Relaxed structures: P21/c Sr2B2O5(101) on Cmcm Ta3N5(001)

1 cell of Sr2B2O5(101) on 4 of Ta3N5(001), with [010] along [1-10]; the film is strained by +2.6% and −0.1% in the plane and −1.5% along its normal. The learned potential PET-MAD placed the film on the substrate, for up to three pairs of terminations. DFT then relaxed up to 6 Å on each side of the interface, with the rest of the substrate held and the rest of the film rigid, and the same atoms of each slab alone.

The strained slab of P21/c Sr2B2O5(101) alone (24 B, 60 O and 24 Sr atoms), relaxed in r2SCAN+rVV10:
108
Lattice="-1.937 5.1202 0 -13.5591 -5.1202 0 0 0 30.72" pbc="T T F"
Sr -10.409 -0.464 6.656
Sr -4.192 3.998 6.722
O -11.675 -2.317 7.383
O -1.024 0.818 7.368
B -11.315 -3.608 7.544
O -11.96 1.059 7.46
O -8.395 -1.091 7.56
O -4.059 0.023 7.566
B -5.196 0.77 7.712
B -13.551 -5.084 7.766
O -6.368 0.029 7.829
B -7.791 0.113 7.768
O -5.125 2.125 7.83
O -14.164 0.489 7.904
O -8.491 1.268 7.875
O -2.124 3.818 8.021
Sr -2.685 1.656 9.014
Sr -7.095 3.113 9.103
Sr -8.617 -2.899 9.172
Sr -12.995 -1.281 9.272
O -10.479 -1.794 10.417
O -7.262 -1.292 10.559
O -3.647 -0.682 10.575
B -10.409 -0.464 10.642
O -11.508 0.35 10.634
O -13.498 -3.223 10.651
B -7.749 -0.026 10.697
O -1.507 0.198 10.722
B -13.691 -4.573 10.771
O -9.173 0.243 10.778
O -7.018 1.116 10.827
B -4.274 4.139 10.758
O -3.716 2.907 10.922
O -14.626 -0.323 11.003
Sr -11.249 -3.543 12.021
Sr -4.88 0.977 12.169
Sr -1.592 2.807 12.339
Sr -8.782 2.205 12.489
O -5.439 -1.004 13.55
O -2.776 0.86 13.606
O -13.094 -2.38 13.709
O -10.915 -1.595 13.736
O -8.582 -1.781 13.773
B -12.318 -1.274 13.839
B -9.66 -0.943 13.824
B -2.235 -0.378 13.762
O -6.599 1.889 13.841
B -6.376 3.23 13.78
O -5.001 3.573 13.859
O -2.849 4.43 13.885
O -12.764 0 14
O -9.528 0.38 14.058
Sr -7.174 -0.121 15.122
Sr -12.976 -4.43 15.275
Sr -11.25 1.505 15.426
Sr -3.496 2.319 15.577
O -1.138 1.817 16.641
O -11.467 -2.923 16.699
O -7.819 -2.23 16.813
O -5.668 -1.37 16.84
B -14.568 -1.981 16.875
B -11.911 -1.649 16.864
B -4.293 -1.029 16.92
O -4.07 0.312 16.865
B -8.434 2.58 16.937
O -2.087 3.977 16.925
O -13.313 -1.326 16.966
O -11.134 -0.543 16.998
O -7.893 1.341 17.091
O -5.23 3.205 17.146
Sr -1.886 -0.008 18.212
Sr -9.076 -0.607 18.36
Sr -5.788 1.222 18.53
Sr -12.979 0.62 18.68
O -9.602 -2.596 19.688
O -6.949 -0.715 19.767
B -6.393 -1.949 19.931
O -3.648 1.091 19.856
B -10.54 1.653 19.919
O -1.491 1.956 19.92
O -10.74 0.305 20.025
O -9.165 1.997 19.977
B -2.916 2.228 19.997
O -12.716 -3.267 20.095
B -13.818 -2.458 20.066
O -7.021 2.871 20.107
O -3.401 3.493 20.14
O -13.749 -1.125 20.274
Sr -11.229 -1.625 21.429
Sr -3.57 -0.924 21.59
Sr -0.109 -0.027 21.55
Sr -7.963 0.544 21.688
O -8.55 -1.611 22.685
O -10.064 -3.41 22.776
O -2.19 0.882 22.806
B -8.74 -2.951 22.924
O -5.532 0.079 22.885
B -2.858 2.053 22.925
O -4.281 2.171 22.858
B -5.457 1.435 22.993
O -6.595 2.182 23.122
O -2.226 3.244 23.127
B -12.905 0.693 23.173
O -12.262 -3.987 23.283
O -12.535 -0.598 23.32
O -9.645 1.38 23.306
Sr -6.475 -1.805 23.988
Sr -13.786 -2.433 24.107
